Relaxed surfaces of Al4SiO8 (P-1)

Miller indices refer to the conventional cell with roughly a = 8.1 Å, b = 7.7 Å, c = 14.4 Å, alpha = 90.0°, beta = 110.8°, gamma = 90.0°. A slab's termination, or an adsorbate's site, needn't be the most stable one. Unless it was free, the lattice is the bulk crystal's, which may come from another functional.

A (010) slab (48 Al, 96 O and 12 Si atoms), relaxed in r2SCAN+rVV10 with the first 78 atoms held:
156
Lattice="8.1195 0 0 3.0315 13.4867 0 0 0 29.9067" pbc="T T F"
O 8.92 11.052 11.329
O 5.009 0.261 11.43
O 3.949 3.202 11.394
O 3.052 5.719 11.444
O 1.941 8.414 11.426
Al 3.408 7.473 11.486
Al 6.16 8.503 11.696
Al 7.169 5.757 11.825
Si 5.076 11.271 11.85
Si 8.193 3.015 11.886
O 2.692 1.061 12.306
O 1.481 3.623 12.421
O 7.634 9.044 12.42
O 6.498 11.734 12.475
O 8.636 6.326 12.559
O 4.762 7.959 12.66
Al 9.128 8.098 12.988
Al 8.12 10.754 12.994
O 3.984 10.901 12.991
Al 7.107 13.479 13.04
O 7.198 2.57 13.09
Al 3.062 2.717 13.087
Al 2.055 5.373 13.093
O 6.421 5.512 13.421
O 2.546 7.145 13.522
O 4.684 1.737 13.606
O 3.549 4.427 13.661
O 9.701 9.848 13.66
O 8.491 12.41 13.774
Si 6.107 2.2 14.231
Si 2.99 10.456 14.195
Al 4.013 7.714 14.256
Al 5.022 4.968 14.385
Al 7.774 5.998 14.594
O 8.13 7.752 14.637
O 9.241 5.057 14.655
O 7.233 10.269 14.686
O 6.173 13.21 14.651
O 2.262 2.419 14.752
O 5.745 3.522 15.14
O 3.746 9.26 15.058
O 6.696 1 15.17
O 2.691 11.746 15.15
O 4.659 6.457 15.252
Al 9.316 12.74 15.312
Al 6.581 11.717 15.484
Si 7.577 8.945 15.615
Al 2.506 0.974 15.656
Al 1.511 3.728 15.699
O 6.988 5.655 16.146
O 6.132 8.489 16.226
O 8.124 3.049 16.28
O 5.131 11.193 16.265
O 1.065 0.4 16.488
O 7.961 12.252 16.458
O 8.633 9.29 16.74
Al 7.604 1.381 16.865
Al 6.618 3.961 16.856
Al 5.607 6.728 16.858
Al 4.596 9.495 16.859
Al 3.609 12.074 16.851
O 2.581 4.165 16.975
O 10.148 13.055 17.227
O 3.252 1.203 17.257
O 3.089 10.407 17.435
O 6.083 2.262 17.45
O 5.082 4.966 17.49
O 4.225 7.8 17.569
Al 9.703 9.727 18.016
Si 3.636 4.51 18.1
Al 8.707 12.482 18.06
Al 4.633 1.738 18.231
Al 1.898 0.715 18.403
O 6.555 6.999 18.463
O 4.517 12.455 18.546
O 0.403 1.709 18.565
O 5.469 9.933 18.575
O 7.467 4.195 18.657
O 7.902 7.777 6.952
O 6.18 13.145 7.041
O 9.261 5.1 7.073
O 7.164 10.318 7.143
O 2.265 2.437 7.186
Al 8.058 6.17 7.374
Al 2.514 0.945 7.906
Si 7.408 8.97 7.919
Al 6.422 11.7 7.888
Al 1.448 3.673 7.975
O 4.78 11.102 8.446
O 6.795 5.636 8.473
O 5.9 8.428 8.521
O 7.947 3.019 8.568
O 0.991 0.383 8.872
O 8.362 9.024 9.23
Al 7.563 1.342 9.297
Al 6.57 3.958 9.282
Al 5.569 6.762 9.3
Al 4.521 9.516 9.269
Al 3.477 12.084 9.275
O 7.221 11.989 9.384
O 2.309 4.17 9.463
O 10.011 13.054 9.519
O 3.155 1.261 9.618
O 2.889 10.334 9.649
O 5.951 2.261 9.651
O 4.931 4.972 9.74
O 4.128 7.752 9.903
Al 9.508 9.692 10.328
Al 8.524 12.448 10.324
Si 3.5 4.491 10.431
Al 4.545 1.711 10.546
Al 1.869 0.703 10.702
O 8.461 1.721 10.945
O 6.496 6.996 10.851
O 4.42 12.437 10.928
O 7.385 4.2 11.031
O 5.36 9.916 10.951
O 3.91 3.157 19.047
O 8.865 11.012 18.975
O 5.011 0.23 19.083
O 3.001 5.666 19.108
Al 3.401 7.431 19.068
O 1.89 8.354 19.067
Al 6.067 8.419 19.382
Si 8.082 2.957 19.536
Al 7 5.674 19.549
Si 4.996 11.215 19.491
O 2.622 0.997 20.036
O 1.343 3.521 20.254
O 8.501 6.225 20.349
O 4.612 7.954 20.281
O 6.38 11.699 20.265
O 7.477 8.96 20.351
O 5.724 5.222 20.538
O 3.786 10.853 20.49
O 7.002 2.398 20.61
Al 3.066 2.73 20.628
Al 9.089 7.988 20.582
Al 8.081 10.692 20.568
Al 7.095 13.465 20.586
Al 1.982 5.342 20.674
O 2.386 7.052 21.308
O 9.542 9.792 21.336
O 4.509 1.651 21.35
O 3.243 4.287 21.514
O 8.293 12.338 21.478
Si 2.928 10.354 21.812
Si 5.998 2.231 21.91
Al 4.915 4.935 22.021
Al 3.967 7.629 21.968
Al 9.635 12.866 22.422
O 3.703 9.224 22.597
O 5.716 3.541 22.734
O 2.677 11.696 22.689
O 6.636 1.01 22.772
O 4.686 6.403 22.865

A (10-1) slab (48 Al, 96 O and 12 Si atoms), relaxed in r2SCAN+rVV10:
156
Lattice="7.6345 0 0 0.0153 13.8232 0 0 0 29.8412" pbc="T T F"
O 5.347 8.309 6.996
O 5.989 1.547 7.15
Al 0.004 1.216 7.838
O 0.69 2.813 7.837
O 3.869 6.183 7.839
Al 3.795 8.12 7.775
O 3.021 9.703 7.765
O 7.567 13.184 7.843
Al 6.054 9.295 8.167
Si 5.453 2.389 8.372
O 5.896 3.972 8.542
O 5.479 10.958 8.483
O 3.876 2.277 8.71
O 0.06 9.235 8.658
O 1.66 0.681 8.808
Al 2.409 5.84 8.831
O 2.209 7.564 8.85
Al 1.431 12.758 8.8
Al 4.99 5.409 8.985
Al 6.448 12.293 8.967
Al 3.741 10.483 9.156
Al 0.121 3.627 9.275
O 0.811 5.302 9.277
O 3.011 12.189 9.278
O 6.618 1.815 9.53
Si 1.261 8.683 9.531
O 4.698 8.753 9.467
Si 2.613 1.736 9.574
O 0.319 11.891 9.914
O 5.424 13.343 9.936
O 3.523 4.94 9.956
O 6.027 6.453 9.954
O 1.689 2.913 10.247
O 2.204 9.827 10.252
O 3.264 0.927 10.829
Al 5.267 7.805 10.82
O 0.601 7.883 10.831
Al 6.068 0.808 10.949
Al 7.638 6.04 10.881
Al 3.848 12.879 10.867
O 7.054 4.214 11.036
Al 1.351 11.092 11.123
O 4.421 11.127 11.119
Al 2.513 4.171 11.198
O 5.478 2.244 11.827
O 1.619 5.573 11.781
O 5.93 9.124 11.839
O 2.248 12.461 11.784
O 7.296 0.11 12.007
O 4.207 7.018 12.007
Si 6.462 3.452 12.361
O 6.866 6.776 12.448
O 0.6 10.277 12.438
Si 5.01 10.357 12.407
O 4.752 13.714 12.398
O 3.214 3.309 12.511
Al 7.634 8.504 12.543
Al 3.814 1.55 12.58
Al 2.619 6.643 12.701
Al 1.267 13.548 12.699
O 5.476 4.46 13.214
Al 5.366 6.242 13.229
O 2.179 1.038 13.316
O 7.618 2.883 13.284
O 1.811 8.077 13.319
O 5.958 11.36 13.304
Al 6.206 13.136 13.273
O 3.853 9.768 13.39
O 3.377 5.746 14
O 0.405 12.672 13.982
Al 3.825 3.903 14.138
Al 0.02 10.775 14.095
O 7.108 9.03 14.248
O 4.474 2.061 14.319
Al 1.22 2.207 14.278
Si 2.683 9.1 14.289
O 5.463 6.854 14.856
O 1.745 10.286 14.91
O 5.987 13.799 14.931
O 2.254 3.408 14.985
O 3.242 8.201 15.523
O 0.608 1.232 15.593
Si 5.034 1.161 15.552
Al 6.497 8.055 15.563
Al 3.892 6.359 15.703
Al 0.077 13.311 15.746
O 4.34 4.515 15.841
O 7.327 11.413 15.859
O 3.864 0.494 16.451
O 5.905 2.185 16.523
O 5.538 9.224 16.525
O 1.774 12.725 16.537
Al 2.35 4.02 16.612
O 2.24 5.802 16.628
O 0.098 7.379 16.557
Al 1.526 10.949 16.568
Al 5.097 3.619 17.14
Al 6.464 10.537 17.142
Al 0.082 1.758 17.298
O 4.502 6.953 17.33
Al 3.902 8.712 17.261
O 0.85 3.486 17.393
O 2.98 10.371 17.443
Si 2.722 13.728 17.434
O 7.132 13.808 17.403
Si 1.255 6.81 17.48
O 3.509 3.243 17.834
O 0.42 10.152 17.834
O 1.786 1.137 18.002
O 2.238 8.018 18.014
O 6.097 4.689 18.06
O 5.484 11.624 18.057
Al 5.203 6.091 18.643
O 3.311 12.958 18.722
Al 6.381 12.993 18.718
O 0.663 6.048 18.805
Al 1.648 9.454 18.892
O 7.115 2.379 19.011
Al 2.45 2.456 19.021
Al 0.078 4.222 18.96
O 4.452 9.335 19.012
Al 3.884 11.206 18.974
O 5.512 0.434 19.589
O 6.027 7.348 19.594
O 1.689 3.809 19.888
O 4.193 5.321 19.886
O 2.308 10.742 19.905
O 7.413 12.195 19.927
Si 6.455 1.579 20.31
O 1.098 8.447 20.311
Si 5.103 8.526 20.267
O 3.018 1.509 20.374
O 6.906 4.959 20.564
Al 7.596 6.635 20.566
O 4.721 11.896 20.563
Al 3.99 13.602 20.685
Al 2.726 4.852 20.856
Al 1.283 11.792 20.874
O 5.508 2.698 20.991
Al 5.307 4.422 21.01
O 6.056 9.581 21.033
Al 6.3 11.327 21.041
O 3.84 7.984 21.132
O 0.021 1.027 21.183
O 1.821 6.29 21.299
O 2.252 13.127 21.358
Si 2.264 7.873 21.469
Al 1.663 0.967 21.675
O 3.847 4.079 22.002
O 7.026 7.449 22.004
Al 0.078 9.046 22.003
O 0.165 10.901 21.999
O 4.695 0.559 22.076
Al 3.922 2.142 22.066
O 1.727 8.715 22.691
O 2.37 1.953 22.845

A (001) slab (24 Al, 48 O and 6 Si atoms), relaxed in r2SCAN+rVV10 with the first 28 atoms held:
78
Lattice="7.6345 0 0 0.0333 8.1194 0 0 0 27.27" pbc="T T F"
Al 3.797 5.073 11.252
O 3.777 0.937 11.4
O 2.135 5.88 11.547
O 7.055 2.07 11.699
Si 2.639 2.033 11.767
O 3.27 3.453 12.231
Al 6.279 3.523 12.221
O 5.962 7.754 12.25
Al 7.633 0.547 12.58
O 7.258 4.9 12.758
O 4.576 5.44 12.91
O 1.696 1.448 12.965
Al 1.227 5.64 12.991
Al 6.116 6.259 13.244
O 0.4 7.084 13.563
O 5.441 3.12 13.712
Al 3.834 4.06 13.978
O 2.227 5 14.243
O 7.268 1.035 14.392
Al 1.552 1.86 14.711
Al 6.441 2.48 14.964
O 3.092 2.679 15.045
O 5.972 6.672 14.99
O 0.41 3.219 15.197
Al 0.035 7.573 15.375
O 1.706 0.365 15.706
Al 1.389 4.596 15.734
O 4.398 4.666 15.724
O 6.221 1.738 6.942
Al 0.039 2.431 7.542
O 1.417 3.46 7.478
O 4.148 7.682 7.703
Al 5.102 1.028 8.011
Al 2.502 0.362 8.228
O 5.423 5.165 8.31
O 0.846 1.023 8.39
O 3.526 1.835 8.432
Al 3.96 6.127 8.699
Al 2.464 3.225 8.837
O 2.237 6.904 8.899
O 6.995 3.036 9.144
Si 6.347 4.528 9.442
O 3.21 4.628 9.537
O 5.853 0.67 9.699
O 7.505 5.516 9.923
Al 0.05 1.505 10.036
Al 1.165 6.579 10.215
O 1.767 2.396 10.427
O 4.458 6.673 10.424
O 5.441 4.179 10.824
Si 5.037 8.097 10.917
O 0.637 8.111 10.955
Si 5.028 6.067 16.138
O 0.644 6.075 16.318
O 5.596 2.299 16.461
Al 3.902 3.049 16.666
O 3.896 7.11 16.688
Si 2.651 0.043 16.963
O 7.065 0.113 17.157
O 2.23 3.91 17.225
O 6.014 5.645 17.363
O 3.303 1.42 17.514
Al 6.519 1.709 17.871
Al 7.625 6.664 17.94
O 1.756 7.516 18.167
O 7.608 3.059 18.446
O 4.675 3.376 18.543
Si 1.472 3.695 18.714
Al 5.457 4.908 18.855
O 5.51 1.04 19.216
Al 3.771 1.807 19.232
O 1.359 5.285 19.245
Al 2.577 6.615 19.437
O 4.172 5.908 19.516
O 6.583 6.465 19.516
O 2.351 2.764 19.688
Al 5.127 7.498 19.667
O 3.432 0.041 20.042

A (101) slab (48 Al, 96 O and 12 Si atoms), relaxed in r2SCAN+rVV10:
156
Lattice="7.6345 0 0 0.0819 18.8765 0 0 0 26.2766" pbc="T T F"
O 5.099 2.277 7.116
O 6.225 11.649 7.111
O 2.774 0.988 7.348
O 0.959 10.344 7.337
Al 3.463 2.54 7.782
Al 0.262 11.872 7.786
O 6.192 8.998 7.989
O 5.196 18.545 7.995
Si 5.65 1.234 8.165
Si 5.746 10.593 8.182
O 3.848 4.325 8.322
O 0.078 13.64 8.252
Al 3.19 18.532 8.355
O 7.172 1.263 8.546
Al 0.583 9.249 8.586
O 4.204 10.696 8.647
O 3.071 16.845 8.638
O 1.949 2.953 8.72
O 1.954 12.247 8.764
Al 5.78 17.241 9.028
O 6.113 6.061 9.106
O 1.119 7.645 9.068
Al 5.637 7.72 9.06
O 5.491 15.544 9.055
Al 1.564 13.898 9.281
Al 0.998 1.657 9.368
Al 2.352 4.519 9.353
O 6.94 10.93 9.383
O 4.591 1.667 9.502
Si 2.885 11.131 9.49
Al 6.549 14.263 9.503
Al 4.984 4.843 9.594
O 1.975 0.219 9.722
O 1.92 9.859 9.818
O 4.155 8.034 9.91
O 3.111 14.357 9.943
O 7.252 17.572 9.934
O 0.808 4.96 10.045
Al 3.721 16.093 10.134
Al 0.139 6.656 10.328
O 5.637 13.084 10.448
O 6.644 8.124 10.496
Al 2.477 8.3 10.493
O 0.414 14.642 10.465
O 4.794 17.594 10.497
O 5.84 3.6 10.602
O 3.503 5.232 10.586
Al 1.243 17.846 10.595
O 3.329 11.716 10.923
Si 5.029 2.206 10.993
O 0.554 2.251 10.969
Al 6.496 11.618 11.018
O 2.241 16.557 11.181
Al 3.978 13.452 11.346
Al 7.641 3.959 11.442
O 1.574 7.113 11.428
Al 5.191 8.636 11.416
Al 6.218 18.123 11.407
O 5.921 1.024 11.684
O 5.507 10.349 11.676
O 4.459 15.232 11.845
O 7 5.714 11.877
Al 1.388 15.187 11.854
O 3.787 2.561 11.965
Al 2.5 5.752 11.975
O 0.218 12.038 11.976
O 3.424 8.981 12.059
O 0.405 18.44 12.084
O 2.23 13.708 12.347
O 1.742 4.197 12.392
Al 0.014 1.407 12.509
Al 3.94 10.814 12.524
O 4.542 12.547 12.839
O 5.408 7.618 12.874
O 6.001 17.166 12.908
O 7.063 3.088 12.985
Si 1.32 12.509 13.024
Si 2.659 3.013 13.063
Si 5.057 15.864 13.214
Si 6.396 6.367 13.252
O 0.654 15.789 13.291
O 1.715 1.711 13.368
O 3.174 6.329 13.438
O 2.308 11.258 13.403
Al 3.776 8.062 13.753
Al 7.702 17.47 13.768
O 5.487 5.168 13.93
O 5.975 14.679 13.884
O 7.311 0.437 14.192
O 4.293 9.895 14.218
O 7.499 6.838 14.301
Al 5.217 13.125 14.302
O 3.93 16.316 14.312
O 3.258 3.645 14.431
Al 6.328 3.689 14.423
O 0.716 13.163 14.4
O 2.21 8.527 14.6
O 1.796 17.853 14.593
O 6.143 11.763 14.848
Al 0.075 14.917 14.835
Al 1.499 0.754 14.87
Al 3.739 5.425 14.931
Al 2.525 10.24 14.861
O 5.475 2.319 15.096
Al 1.22 7.258 15.259
O 7.162 16.625 15.308
Si 2.688 16.67 15.284
O 4.388 7.161 15.354
Al 6.473 1.03 15.681
O 4.213 13.644 15.69
O 1.876 15.277 15.675
O 2.923 1.282 15.78
O 7.302 4.234 15.812
O 2.079 5.793 15.829
Al 5.239 10.577 15.784
O 1.073 10.752 15.78
Al 7.578 12.221 15.948
Al 3.996 2.784 16.143
O 6.908 13.917 16.231
O 0.464 1.304 16.343
O 4.606 4.519 16.334
O 3.561 10.842 16.367
O 5.797 9.017 16.459
O 5.741 18.658 16.554
Al 2.732 14.033 16.682
Al 1.167 4.613 16.773
Si 4.832 7.745 16.787
O 3.126 17.209 16.775
O 0.777 7.946 16.894
Al 5.365 14.358 16.924
Al 6.719 17.219 16.908
Al 6.152 4.978 16.996
Al 1.936 1.636 17.249
O 2.225 3.332 17.222
Al 2.079 11.156 17.216
O 6.598 11.231 17.209
O 1.603 12.815 17.17
O 5.762 6.629 17.512
O 4.645 2.031 17.639
O 3.512 8.18 17.629
O 5.767 15.924 17.557
Al 7.133 9.627 17.69
O 0.544 17.613 17.73
Al 4.526 0.344 17.921
O 7.639 5.236 18.025
O 3.868 14.552 17.955
Si 1.971 8.283 18.095
Si 2.066 17.642 18.111
O 2.521 0.332 18.281
O 1.525 9.879 18.288
Al 7.455 7.005 18.49
Al 4.253 16.336 18.495
O 6.757 8.533 18.94
O 4.942 17.889 18.929
O 1.492 7.228 19.165
O 2.618 16.599 19.161
